Relaxed structures from a DFT study of the I2 stacking fault on (0001) in a random wurtzite Ga0.917Sc0.083N alloy

They can include metastable forms and reference structures, such as a clean host or a free molecule. Learned potentials proposed many of the starting structures, and made any amorphous part.

The alloy (Ga66N72Sc6), relaxed in r2SCAN:
144
Lattice="9.6379 -5.5645 0 0 11.1289 0 1.6063 -0.9274 15.6201" pbc="T T T"
Sc 6.396 3.703 0.231
Ga 8.07 -4.585 0.309
Ga 3.219 -1.854 0.323
Ga 9.639 -1.855 0.331
Ga 6.419 -1.85 0.336
Ga 1.615 0.933 0.317
Ga 4.802 0.897 0.316
Ga 8.039 0.896 0.315
Ga 3.165 3.72 0.323
Ga 1.598 6.486 0.315
Ga 4.782 6.515 0.329
Ga 0.068 9.267 0.31
N 8.06 -4.527 2.243
N 3.237 -1.86 2.284
N 6.414 -1.83 2.292
N 9.641 -1.836 2.29
N 1.611 0.933 2.277
N 4.803 0.928 2.269
N 8.03 0.926 2.282
N 9.751 3.65 2.254
N 3.187 3.713 2.283
N 6.345 3.664 2.291
N 1.607 6.467 2.267
N 4.812 6.492 2.29
Ga 6.436 -3.693 2.888
Ga 9.661 -3.677 2.927
Ga 1.646 -0.923 2.912
Ga 4.816 -0.903 2.912
Ga 8.027 -0.927 2.921
Ga 6.408 1.833 2.925
Ga 9.655 1.825 2.916
Ga 3.213 1.864 2.914
Ga 1.598 4.638 2.931
Ga 4.791 4.633 2.922
Sc 8.054 4.641 2.9
Ga 3.189 7.408 2.903
N 6.506 7.359 4.844
N 9.663 -3.71 4.89
N 1.613 -0.902 4.87
N 8.018 -0.941 4.881
N 4.813 -0.831 4.857
N 9.621 1.841 4.888
N 3.217 1.882 4.876
N 6.436 1.861 4.889
N 1.588 4.629 4.895
N 4.832 4.634 4.879
N 3.118 7.37 4.852
N 8.06 4.623 4.978
Ga 8.051 -2.802 5.516
Ga 3.208 0.04 5.519
Ga 6.427 0.018 5.523
Ga 9.61 -0.017 5.529
Ga 1.617 2.784 5.526
Ga 4.83 2.784 5.524
Ga 3.214 5.531 5.502
Ga 6.448 5.541 5.546
Sc 4.815 8.342 5.52
Ga 1.575 8.374 5.495
Ga 9.653 -5.554 5.558
Ga 8.035 2.772 5.55
N 3.313 5.507 7.449
N 1.604 8.473 7.446
N 9.64 -5.537 7.519
N 8.006 -2.809 7.482
N 9.546 -0.052 7.499
N 3.217 0.026 7.48
N 6.399 -0.011 7.483
N 1.62 2.781 7.482
N 4.838 2.767 7.486
N 8.034 2.777 7.505
N 6.441 5.557 7.511
N 4.808 8.345 7.59
Ga 6.426 -1.853 8.149
Ga 9.62 -1.91 8.106
Ga 1.617 0.936 8.136
Ga 4.815 0.927 8.129
Ga 7.976 0.929 8.133
Ga 3.239 3.689 8.125
Ga 6.429 3.701 8.139
Ga 9.627 3.737 8.136
Sc 1.634 6.514 8.089
Ga 3.21 -1.808 8.151
Ga 4.846 6.475 8.154
Ga 8.029 6.488 8.156
N 9.643 -1.978 10.043
N 3.218 -1.833 10.108
N 6.427 -1.844 10.1
N 1.625 0.909 10.088
N 4.793 0.931 10.085
N 7.925 0.985 10.081
N 3.208 3.709 10.09
N 6.408 3.709 10.098
N 9.635 3.693 10.102
N 1.691 6.54 10.136
N 4.825 6.491 10.102
N 8.024 6.468 10.136
Ga 9.668 -5.582 10.72
Ga 4.82 -2.781 10.724
Ga 8.023 -2.787 10.723
Ga 3.217 0.003 10.746
Ga 6.38 0.012 10.735
Sc 9.622 -0.018 10.713
Ga 1.615 2.749 10.725
Ga 4.806 2.774 10.728
Ga 6.396 5.547 10.726
Ga 8.007 2.805 10.758
Ga 3.242 5.56 10.758
Ga 1.63 8.372 10.759
N 9.746 -5.613 12.663
N 4.825 -2.786 12.688
N 8.033 -2.665 12.665
N 3.24 -0.004 12.699
N 6.404 0.017 12.69
N 1.601 2.779 12.688
N 4.786 2.761 12.682
N 6.32 5.519 12.662
N 3.199 5.552 12.711
N 1.638 8.337 12.712
N 9.652 0.01 12.774
N 8.03 2.792 12.752
Ga 3.235 -1.85 13.339
Ga 6.413 -1.828 13.331
Ga 1.65 0.926 13.33
Ga 4.817 0.932 13.345
Ga 8.022 0.896 13.338
Ga 3.2 3.704 13.338
Ga 6.357 3.707 13.319
Ga 9.696 3.705 13.344
Ga 4.785 6.492 13.341
Sc 8.031 6.491 13.287
Ga 9.65 -1.841 13.361
Ga 1.615 6.493 13.354
N 6.419 -1.873 15.292
N 9.643 -1.885 15.315
N 3.251 -1.84 15.293
N 8.023 0.8 15.273
N 4.822 0.937 15.303
N 1.64 0.952 15.284
N 3.183 3.713 15.293
N 6.296 3.775 15.259
N 9.749 3.766 15.306
N 1.606 6.489 15.307
N 4.794 6.511 15.301
N 8.022 6.492 15.36

The alloy (Ga66N72Sc6), relaxed in r2SCAN:
144
Lattice="9.6379 -5.5645 0 0 11.1289 0 -1.6063 -0.9274 15.6186" pbc="T T T"
Sc 6.393 3.697 0.236
Ga 8.066 -4.579 0.319
Ga 3.219 -1.856 0.324
Ga 6.419 -1.851 0.339
Ga 1.614 0.937 0.311
Ga 4.8 0.888 0.328
Ga 8.035 0.892 0.306
Ga 0.002 3.714 0.331
Ga 3.171 3.718 0.321
Ga 1.606 6.488 0.323
Ga 4.79 6.51 0.324
Ga 0.069 9.268 0.308
N 8.051 -4.511 2.259
N 3.234 -1.865 2.285
N 6.415 -1.83 2.295
N 1.607 0.946 2.266
N 4.797 0.905 2.287
N 8.018 0.92 2.265
N 0.007 3.742 2.289
N 3.197 3.707 2.279
N 6.34 3.651 2.298
N 1.624 6.477 2.281
N 4.832 6.479 2.279
N 0.114 9.216 2.251
Ga 6.422 -3.681 2.912
Ga 1.645 -0.907 2.9
Ga 4.813 -0.933 2.932
Ga 8.026 -0.923 2.925
Ga 6.401 1.819 2.929
Ga 0.022 1.9 2.924
Ga 3.212 1.859 2.917
Ga 1.615 4.639 2.921
Ga 4.793 4.628 2.935
Sc 8.049 4.647 2.879
Ga 0.002 7.382 2.891
Ga 3.233 7.404 2.907
N 1.605 -0.822 4.848
N -0.093 7.365 4.847
N 6.439 -3.711 4.883
N 4.803 -0.939 4.89
N 8.014 -0.937 4.89
N 6.408 1.835 4.899
N 0.008 1.886 4.885
N 3.223 1.874 4.88
N 1.627 4.632 4.874
N 4.832 4.628 4.897
N 3.289 7.364 4.855
N 8.035 4.664 4.951
Ga 4.836 -2.799 5.522
Ga 8.035 -2.783 5.52
Ga 0.001 0.044 5.538
Ga 3.215 0.029 5.52
Ga 6.399 -0.02 5.534
Ga 1.619 2.788 5.528
Ga 4.823 2.783 5.528
Ga 8.001 2.8 5.517
Ga 0.005 5.527 5.495
Ga 3.236 5.543 5.533
Sc 1.598 8.35 5.517
Ga 6.421 5.575 5.551
N 0.106 5.503 7.443
N 4.793 -2.807 7.485
N 8.043 -2.787 7.478
N 6.335 -0.053 7.503
N 0.011 0.027 7.495
N 3.187 -0.005 7.48
N 1.628 2.768 7.489
N 4.823 2.789 7.488
N 8.033 2.894 7.467
N 3.235 5.556 7.5
N 6.413 5.59 7.514
N 1.597 8.347 7.588
Ga 8.037 -4.634 8.13
Ga 6.408 -1.911 8.108
Ga 3.214 -1.848 8.148
Ga 1.607 0.931 8.136
Ga 4.765 0.937 8.125
Sc 8.064 0.937 8.097
Ga 0.026 3.685 8.123
Ga 3.218 3.704 8.136
Ga 6.415 3.736 8.135
Ga 1.637 6.474 8.146
Ga 4.813 6.49 8.159
Ga -0.001 9.319 8.157
N 6.43 -1.977 10.045
N 8.047 -4.657 10.084
N 3.213 -1.842 10.098
N 1.58 0.932 10.089
N 4.711 0.989 10.074
N 8.115 0.973 10.143
N -0.005 3.709 10.088
N 3.195 3.71 10.096
N 6.421 3.693 10.101
N 1.612 6.491 10.097
N 4.81 6.469 10.138
N 0.005 9.295 10.113
Ga 4.809 -2.785 10.722
Ga 8.039 -2.816 10.724
Ga 0.003 0.004 10.745
Ga 3.168 0.014 10.734
Sc 6.406 -0.016 10.715
Ga 1.592 2.776 10.727
Ga 3.182 5.547 10.726
Ga 6.454 5.546 10.721
Ga 1.607 8.347 10.722
Ga 4.794 2.806 10.757
Ga 8.053 2.807 10.761
Ga 0.03 5.559 10.758
N 8.028 -2.785 12.687
N 4.82 -2.664 12.663
N 0.026 -0.003 12.7
N 3.192 0.016 12.687
N 1.573 2.761 12.681
N 8.061 2.773 12.716
N 3.107 5.519 12.66
N 6.534 5.515 12.663
N -0.012 5.552 12.711
N 1.613 8.342 12.687
N 6.438 0.011 12.777
N 4.818 2.791 12.751
Ga 8.074 -4.638 13.331
Ga 3.201 -1.828 13.331
Ga 1.606 0.931 13.344
Ga 4.807 0.896 13.339
Ga -0.012 3.704 13.339
Ga 3.146 3.706 13.317
Ga 6.481 3.707 13.349
Ga 1.573 6.491 13.341
Sc 4.818 6.492 13.283
Ga 0.023 9.279 13.337
Ga 6.437 -1.842 13.357
Ga 8.042 0.928 13.355
N 8.061 -4.61 15.285
N 3.206 -1.876 15.292
N 6.429 -1.888 15.31
N 0.039 -1.839 15.291
N 4.803 0.796 15.273
N 1.614 0.934 15.301
N 8.034 0.922 15.31
N -0.026 3.715 15.296
N 3.087 3.772 15.254
N 6.533 3.769 15.315
N 1.587 6.509 15.301
N 4.811 6.494 15.355

The alloy (Ga66N72Sc6), relaxed in r2SCAN:
144
Lattice="9.6379 -5.5645 0 0 11.1289 0 0 1.8548 15.6197" pbc="T T T"
Sc 6.394 3.7 0.239
Ga 8.066 -4.587 0.322
Ga 6.427 -1.853 0.329
Ga 1.614 0.93 0.318
Ga 4.802 0.889 0.325
Ga 8.041 0.894 0.314
Ga 0.005 3.714 0.327
Ga 3.169 3.725 0.313
Ga 1.604 6.491 0.323
Ga 4.788 6.514 0.33
Ga 0.062 9.265 0.298
Ga 3.22 9.274 0.322
N 0.094 9.21 2.233
N 6.436 -1.836 2.279
N 1.607 0.926 2.279
N 4.798 0.905 2.285
N 8.03 0.926 2.281
N 0.014 3.737 2.283
N 3.191 3.724 2.266
N 6.335 3.658 2.303
N 1.622 6.484 2.282
N 4.824 6.492 2.288
N 8.051 6.599 2.263
N 3.237 9.269 2.282
Ga 4.838 -0.943 2.914
Ga 8.039 -0.925 2.923
Ga 6.401 1.821 2.926
Ga 0.021 1.896 2.917
Ga 3.209 1.879 2.895
Ga 1.609 4.649 2.926
Ga 4.786 4.638 2.933
Sc 8.045 4.634 2.909
Ga 0.015 7.394 2.913
Ga 3.221 7.418 2.915
Ga 6.427 7.446 2.911
Ga 1.625 10.186 2.898
N 3.208 1.959 4.843
N 4.898 -0.987 4.861
N 8.05 -0.931 4.886
N 6.409 1.833 4.889
N 9.618 1.845 4.885
N 0.008 1.88 4.874
N 1.607 4.667 4.884
N 4.82 4.659 4.895
N 3.23 7.415 4.869
N 6.446 7.406 4.881
N 1.519 10.156 4.852
N 8.02 4.625 4.993
Ga 8.035 -2.778 5.529
Sc 3.212 0.006 5.522
Ga 6.445 -0.024 5.527
Ga 1.604 2.824 5.519
Ga 4.82 2.808 5.516
Ga 0.003 5.565 5.524
Ga 3.216 5.572 5.531
Ga 9.62 5.599 5.525
Ga 1.609 8.313 5.492
Ga 4.846 8.318 5.526
Ga 8.002 2.755 5.553
Ga 6.421 5.57 5.552
N 1.707 8.288 7.441
N 8.024 -2.762 7.497
N 6.4 -0.03 7.489
N 7.938 2.719 7.52
N 1.613 2.808 7.48
N 4.791 2.774 7.478
N 0.009 5.56 7.48
N 3.227 5.552 7.491
N 6.419 5.575 7.506
N 4.84 8.334 7.495
N 0.01 11.262 7.469
N 3.205 0.001 7.591
Ga 8.012 0.865 8.117
Ga 0.005 3.711 8.125
Ga 3.208 3.712 8.13
Ga 6.367 3.718 8.128
Ga 1.626 6.47 8.125
Ga 4.816 6.487 8.144
Ga 8.02 6.52 8.136
Sc 0.028 9.295 8.088
Ga 3.243 9.256 8.144
Ga 6.422 -1.864 8.153
Ga 4.823 0.932 8.15
Ga 1.612 0.978 8.163
N 6.417 -1.88 10.132
N 8.036 0.802 10.052
N 4.821 0.94 10.101
N 1.615 0.951 10.116
N 0.016 3.688 10.08
N 3.185 3.714 10.086
N 6.315 3.771 10.077
N 1.599 6.492 10.089
N 4.798 6.493 10.101
N 8.027 6.476 10.101
N 0.086 9.324 10.135
N 3.22 9.274 10.095
Ga 8.061 -2.8 10.72
Ga 3.215 0 10.724
Ga 6.415 -0.006 10.724
Ga 1.609 2.788 10.747
Ga 4.773 2.797 10.736
Sc 8.014 2.767 10.707
Ga 0.008 5.528 10.725
Ga 3.197 5.558 10.729
Ga 4.789 8.331 10.726
Ga 6.399 5.588 10.756
Ga 1.636 8.343 10.754
Ga 0.023 11.155 10.758
N 8.141 -2.831 12.661
N 3.219 -0.004 12.688
N 9.635 -0.005 12.688
N 6.426 0.116 12.666
N 1.632 2.78 12.701
N 4.798 2.799 12.691
N 3.18 5.543 12.683
N 6.423 5.573 12.749
N 1.594 8.336 12.708
N 4.714 8.302 12.66
N 0.03 11.119 12.713
N 8.044 2.793 12.77
Sc 6.425 -1.857 13.286
Ga 1.628 0.932 13.336
Ga 4.808 0.954 13.331
Ga 0.042 3.707 13.335
Ga 3.211 3.714 13.348
Ga 6.415 3.678 13.34
Ga 1.594 6.488 13.336
Ga 4.753 6.489 13.316
Ga 8.086 6.488 13.343
Ga 3.179 9.273 13.341
Ga 8.045 0.942 13.355
Ga 0.009 9.273 13.351
N 1.644 0.94 15.29
N 4.815 0.906 15.293
N 8.04 0.899 15.309
N 6.414 3.58 15.277
N 0.03 3.733 15.291
N 3.218 3.717 15.307
N 1.579 6.502 15.291
N 8.136 6.55 15.305
N 4.695 6.558 15.255
N 0.002 9.266 15.304
N 3.192 9.292 15.301
N 6.419 -1.858 15.357

The alloy (Ga66N72Sc6), relaxed in r2SCAN:
144
Lattice="9.6379 -5.5645 0 0 11.1289 0 -1.6063 0.9274 15.6206" pbc="T T T"
Sc 6.393 3.704 0.236
Ga 8.065 -4.584 0.315
Ga 3.223 -1.855 0.336
Ga 6.423 -1.854 0.33
Ga 1.614 0.937 0.311
Ga 4.8 0.895 0.32
Ga 8.041 0.896 0.313
Ga 0.004 3.709 0.324
Ga 3.166 3.718 0.317
Ga 1.603 6.485 0.317
Ga 4.788 6.513 0.323
Ga 0.065 9.267 0.304
N 0.104 9.214 2.241
N 8.044 -4.522 2.258
N 3.244 -1.862 2.313
N 6.428 -1.835 2.28
N 1.604 0.943 2.267
N 4.803 0.92 2.275
N 8.034 0.929 2.28
N 0.009 3.729 2.277
N 3.184 3.705 2.277
N 6.336 3.664 2.297
N 1.618 6.467 2.271
N 4.823 6.484 2.278
Ga 6.417 -3.683 2.909
Ga 1.627 -0.912 2.89
Ga 4.849 -0.911 2.918
Ga 8.038 -0.929 2.911
Ga 6.407 1.832 2.924
Ga 0.012 1.893 2.926
Ga 3.21 1.856 2.916
Ga 1.601 4.634 2.927
Ga 4.778 4.63 2.924
Sc 8.046 4.642 2.9
Ga 0.027 7.394 2.909
Ga 3.213 7.387 2.912
N 1.53 -0.856 4.825
N 4.921 -0.87 4.859
N 8.05 -0.942 4.863
N -0.015 1.868 4.887
N 3.216 1.856 4.878
N 6.439 1.863 4.887
N 1.589 4.619 4.882
N 4.797 4.625 4.877
N 3.206 7.31 4.855
N 0.004 7.42 4.877
N 6.418 7.41 4.877
N 8.011 4.637 4.973
Ga 8.026 -4.632 5.545
Sc 3.219 -1.851 5.487
Ga 6.457 -1.864 5.511
Ga 8.036 0.902 5.492
Ga 1.591 0.957 5.513
Ga 4.839 0.953 5.525
Ga -0.005 3.707 5.525
Ga 3.195 3.71 5.515
Ga 6.39 3.715 5.521
Ga 1.593 6.461 5.523
Ga 4.821 6.464 5.524
Ga 0.007 9.292 5.507
N 8.031 0.827 7.442
N 0.12 9.332 7.447
N 6.424 -1.897 7.47
N 1.623 0.948 7.478
N 4.82 0.937 7.491
N -0.003 3.695 7.484
N 3.172 3.723 7.468
N 6.321 3.751 7.472
N 1.599 6.494 7.49
N 4.805 6.5 7.495
N 8.031 6.487 7.505
N 3.249 -1.849 7.572
Ga 8.036 -2.79 8.128
Ga 6.42 -0.051 8.09
Ga 0.03 0.025 8.122
Ga 3.216 0.014 8.142
Ga 1.596 2.787 8.123
Ga 4.759 2.805 8.12
Sc 8.055 2.797 8.082
Ga 0.001 5.539 8.122
Ga 3.203 5.563 8.125
Ga 6.403 5.574 8.133
Ga 1.642 8.353 8.142
Ga 4.833 8.336 8.166
N 6.432 -0.104 10.036
N 8.048 -2.801 10.083
N 0.018 0.012 10.089
N 3.206 0.017 10.097
N 1.581 2.789 10.08
N 4.72 2.84 10.075
N 8.107 2.824 10.139
N 6.426 5.547 10.101
N -0.007 5.565 10.088
N 3.196 5.566 10.088
N 4.825 8.32 10.145
N 1.609 8.351 10.095
Ga 8.036 -0.958 10.722
Ga 1.611 -0.927 10.734
Ga 4.81 -0.925 10.713
Sc 6.407 1.842 10.747
Ga 0.006 1.852 10.735
Ga 3.169 1.872 10.733
Ga 1.591 4.633 10.724
Ga 3.184 7.405 10.721
Ga 6.462 7.396 10.728
Ga 4.796 4.66 10.755
Ga 8.061 4.659 10.753
Ga 0.028 7.417 10.755
N 6.536 -3.761 12.666
N 1.614 -0.93 12.694
N 8.025 -0.93 12.686
N 4.82 -0.805 12.659
N 0.027 1.849 12.692
N 3.194 1.873 12.689
N 1.573 4.617 12.678
N 8.066 4.628 12.711
N -0.012 7.409 12.71
N 3.106 7.375 12.657
N 6.439 1.868 12.797
N 4.817 4.648 12.75
Sc 4.819 -2.781 13.276
Ga 8.076 -2.785 13.328
Ga 0.024 0.006 13.342
Ga 3.202 0.029 13.333
Ga 1.604 2.787 13.34
Ga 4.805 2.755 13.346
Ga -0.012 5.559 13.333
Ga 3.145 5.562 13.315
Ga 6.483 5.56 13.344
Ga 1.574 8.347 13.344
Ga 6.438 0.012 13.363
Ga 8.046 2.785 13.358
N 8.061 -2.76 15.283
N 0.042 0.014 15.298
N 3.207 -0.02 15.297
N 6.432 -0.03 15.314
N 4.808 2.656 15.28
N 1.611 2.79 15.298
N 8.036 2.778 15.309
N -0.028 5.569 15.289
N 3.083 5.628 15.255
N 6.534 5.622 15.307
N 4.811 8.345 15.349
N 1.585 8.367 15.305

The alloy (Ga66N72Sc6), relaxed in r2SCAN:
144
Lattice="9.6379 -5.5645 0 0 11.1289 0 0 -1.8548 15.6218" pbc="T T T"
Sc 6.393 3.705 0.23
Ga 8.064 -4.585 0.314
Ga 3.222 -1.853 0.336
Ga 6.425 -1.852 0.331
Ga 1.614 0.934 0.311
Ga 4.799 0.894 0.319
Ga 8.041 0.896 0.313
Ga 0.004 3.71 0.326
Ga 3.168 3.719 0.317
Ga 1.604 6.485 0.319
Ga 4.792 6.511 0.323
Ga 0.065 9.267 0.302
N 0.102 9.212 2.238
N 8.042 -4.524 2.254
N 3.241 -1.858 2.314
N 6.431 -1.83 2.282
N 1.604 0.934 2.267
N 4.799 0.921 2.272
N 8.032 0.931 2.28
N 0.009 3.73 2.282
N 3.189 3.705 2.278
N 6.336 3.667 2.289
N 1.619 6.467 2.273
N 4.832 6.48 2.277
Ga 6.421 -3.677 2.91
Ga 1.618 -0.92 2.904
Ga 4.849 -0.909 2.917
Ga 8.039 -0.92 2.921
Ga 6.401 1.837 2.915
Ga 0.012 1.887 2.914
Ga 3.205 1.856 2.915
Ga 1.606 4.632 2.927
Ga 4.785 4.627 2.935
Sc 8.045 4.639 2.899
Ga 0.026 7.395 2.91
Ga 3.224 7.388 2.895
N 1.507 -0.877 4.849
N 3.235 7.312 4.828
N 6.428 -3.703 4.879
N 9.62 -3.71 4.867
N 4.92 -0.866 4.856
N 8.056 -0.919 4.881
N 3.2 1.855 4.875
N 6.42 1.872 4.871
N 1.599 4.617 4.885
N 4.812 4.618 4.896
N 0.005 7.415 4.878
N 8.007 4.629 4.969
Ga 8.026 -4.641 5.532
Sc 3.218 -1.855 5.476
Ga 6.461 -1.844 5.521
Ga 1.58 0.946 5.514
Ga 8.011 0.941 5.496
Ga 4.824 0.957 5.513
Ga -0.001 3.687 5.504
Ga 3.204 3.704 5.528
Ga 6.408 3.704 5.548
Ga 9.613 3.703 5.544
Ga 1.626 6.476 5.488
Ga 4.84 6.465 5.519
N 7.937 0.976 7.449
N 1.713 6.556 7.433
N 8.026 -4.67 7.485
N 9.637 -1.954 7.452
N 6.434 -1.849 7.488
N 1.603 0.912 7.477
N 4.779 0.945 7.468
N 3.203 3.712 7.491
N 6.398 3.714 7.513
N 4.852 6.498 7.488
N 0.003 9.254 7.507
N 3.232 -1.836 7.557
Ga 4.832 -2.779 8.14
Ga 8.029 -2.83 8.104
Ga 0.002 -0.013 8.12
Ga 3.203 0.011 8.14
Ga 6.372 0.024 8.107
Ga 1.608 2.755 8.124
Ga 4.802 2.781 8.136
Ga 8.004 2.792 8.133
Sc 0.022 5.581 8.085
Ga 3.247 5.578 8.111
Ga 6.429 5.557 8.148
Ga 1.633 8.366 8.148
N 8.04 -2.883 10.047
N 4.822 -2.778 10.095
N 0.016 -0.019 10.078
N 3.186 0.014 10.094
N 6.327 0.058 10.065
N 1.6 2.785 10.09
N 4.797 2.784 10.096
N 8.029 2.764 10.101
N 6.423 5.544 10.131
N 0.075 5.608 10.141
N 3.22 5.576 10.072
N 1.618 8.355 10.107
Ga 6.422 -3.71 10.72
Ga 1.611 -0.929 10.739
Ga 4.777 -0.914 10.725
Sc 8.013 -0.937 10.75
Ga 0.007 1.823 10.724
Ga 3.195 1.854 10.734
Ga 1.638 4.64 10.749
Ga 4.787 4.627 10.715
Ga 8.063 4.616 10.72
Ga 3.219 7.419 10.735
Ga 6.398 1.877 10.754
Ga 0.024 7.441 10.761
N 9.634 -3.714 12.688
N 6.429 -3.59 12.664
N 1.633 -0.934 12.696
N 4.801 -0.912 12.685
N 3.179 1.835 12.685
N 6.423 1.863 12.749
N 1.597 4.628 12.707
N 4.711 4.594 12.653
N 8.141 4.587 12.661
N 0.033 7.409 12.716
N 3.222 7.415 12.694
N 8.046 -0.916 12.799
Ga 4.81 -2.755 13.334
Ga 0.044 -0.003 13.33
Ga 3.211 0.003 13.34
Ga 6.411 -0.029 13.347
Ga 1.594 2.778 13.336
Ga 4.751 2.781 13.314
Ga 8.088 2.778 13.343
Ga 3.181 5.564 13.346
Sc 6.425 5.564 13.278
Ga 1.63 8.351 13.341
Ga 8.046 -2.771 13.365
Ga 0.016 5.566 13.359
N 4.813 -2.803 15.298
N 8.04 -2.812 15.316
N 6.413 -0.127 15.28
N 0.03 0.023 15.286
N 3.217 0.007 15.299
N 1.579 2.787 15.292
N 4.69 2.847 15.252
N 8.14 2.841 15.305
N 0.005 5.559 15.31
N 3.193 5.585 15.309
N 1.648 8.359 15.296
N 6.418 5.565 15.35

The alloy (Ga66N72Sc6), relaxed in r2SCAN:
144
Lattice="9.6379 -5.5645 0 0 11.1289 0 1.6063 0.9274 15.6173" pbc="T T T"
Sc 6.392 3.703 0.232
Ga 8.064 -4.582 0.317
Ga 6.427 -1.854 0.332
Ga 9.641 -1.856 0.327
Ga 1.614 0.936 0.316
Ga 4.8 0.896 0.321
Ga 8.042 0.896 0.313
Ga 3.168 3.716 0.318
Ga 1.603 6.484 0.32
Ga 4.791 6.512 0.327
Ga 0.066 9.266 0.305
Ga 3.222 9.275 0.348
N 9.741 3.647 2.241
N 6.438 -1.832 2.28
N 9.644 -1.837 2.28
N 1.602 0.937 2.273
N 4.805 0.926 2.273
N 8.035 0.93 2.28
N 3.19 3.7 2.276
N 6.334 3.663 2.29
N 1.617 6.462 2.274
N 4.827 6.482 2.283
N 8.041 6.613 2.257
N 3.243 9.27 2.333
Ga 9.648 -3.673 2.927
Ga 4.863 -0.903 2.91
Ga 8.043 -0.92 2.925
Ga 6.41 1.835 2.925
Ga 9.664 1.829 2.913
Ga 3.209 1.852 2.92
Ga 1.604 4.623 2.92
Ga 4.781 4.625 2.931
Sc 8.041 4.646 2.888
Ga 3.215 7.379 2.91
Ga 6.419 7.453 2.916
Ga 1.614 10.214 2.905
N 4.953 -0.851 4.842
N 9.619 -3.702 4.885
N 8.064 -0.918 4.884
N 3.211 1.842 4.883
N 6.444 1.871 4.886
N 9.645 1.857 4.88
N 1.597 4.593 4.869
N 4.803 4.617 4.888
N 3.207 7.298 4.851
N 6.415 7.43 4.886
N 1.499 10.258 4.85
N 7.989 4.658 4.951
Sc 3.244 9.291 5.416
Ga 9.637 -1.867 5.522
Ga 6.472 -1.84 5.525
Ga 1.58 0.945 5.523
Ga 8.039 0.934 5.519
Ga 4.847 0.957 5.523
Ga 3.203 3.695 5.522
Ga 6.403 3.712 5.53
Ga 9.588 3.724 5.522
Ga 1.597 6.432 5.497
Ga 4.824 6.461 5.521
Ga 8.018 6.507 5.547
N 1.605 6.385 7.446
N 9.631 -1.896 7.477
N 6.459 -1.846 7.492
N 1.602 0.918 7.489
N 4.834 0.948 7.484
N 8.036 0.934 7.486
N 3.208 3.689 7.481
N 6.382 3.719 7.484
N 9.552 3.749 7.473
N 4.817 6.493 7.487
N 8.014 6.509 7.51
N 3.316 9.335 7.478
Ga 9.631 -0.052 8.095
Ga 3.237 0.029 8.132
Ga 6.428 0.009 8.119
Ga 1.606 2.771 8.122
Ga 4.805 2.785 8.13
Ga 7.977 2.803 8.116
Ga 3.218 5.535 8.118
Ga 6.416 5.562 8.131
Ga 9.614 5.576 8.131
Sc 1.631 8.35 8.111
Ga 4.857 8.357 8.123
Ga 8.035 -2.785 8.154
N 9.643 -0.103 10.039
N 8.028 -2.802 10.134
N 3.226 0.018 10.096
N 6.417 0.009 10.079
N 1.62 2.763 10.078
N 4.79 2.787 10.085
N 7.933 2.838 10.072
N 9.637 5.548 10.1
N 3.207 5.566 10.085
N 6.408 5.565 10.093
N 4.83 8.354 10.081
N 1.679 8.386 10.164
Ga 9.668 -3.729 10.72
Ga 4.822 -0.927 10.729
Ga 8.021 -0.923 10.711
Ga 3.214 1.855 10.739
Ga 6.381 1.867 10.724
Ga 1.611 4.607 10.719
Ga 4.804 4.632 10.725
Ga 6.396 7.405 10.72
Sc 9.615 1.84 10.755
Ga 8.008 4.658 10.754
Ga 3.248 7.418 10.754
Ga 1.634 10.226 10.758
N 9.747 -3.759 12.661
N 4.828 -0.93 12.691
N 8.033 -0.803 12.657
N 3.239 1.849 12.695
N 6.407 1.87 12.684
N 1.602 4.634 12.684
N 4.787 4.616 12.678
N 8.031 4.647 12.75
N 3.206 7.41 12.71
N 6.319 7.377 12.656
N 1.642 10.195 12.715
N 9.652 1.867 12.802
Sc 8.032 -2.779 13.275
Ga 3.239 0.006 13.343
Ga 6.414 0.028 13.334
Ga 1.65 2.78 13.327
Ga 4.817 2.786 13.338
Ga 8.017 2.754 13.344
Ga 3.202 5.559 13.333
Ga 6.358 5.563 13.313
Ga 9.695 5.562 13.344
Ga 4.789 8.348 13.347
Ga 9.652 0.011 13.362
Ga 1.623 8.35 13.356
N 8.023 -2.782 15.347
N 3.257 0.013 15.3
N 6.419 -0.021 15.3
N 9.646 -0.03 15.311
N 8.02 2.654 15.277
N 1.636 2.805 15.282
N 4.823 2.788 15.296
N 3.185 5.568 15.289
N 6.296 5.63 15.252
N 9.747 5.623 15.307
N 1.613 8.342 15.307
N 4.799 8.369 15.31
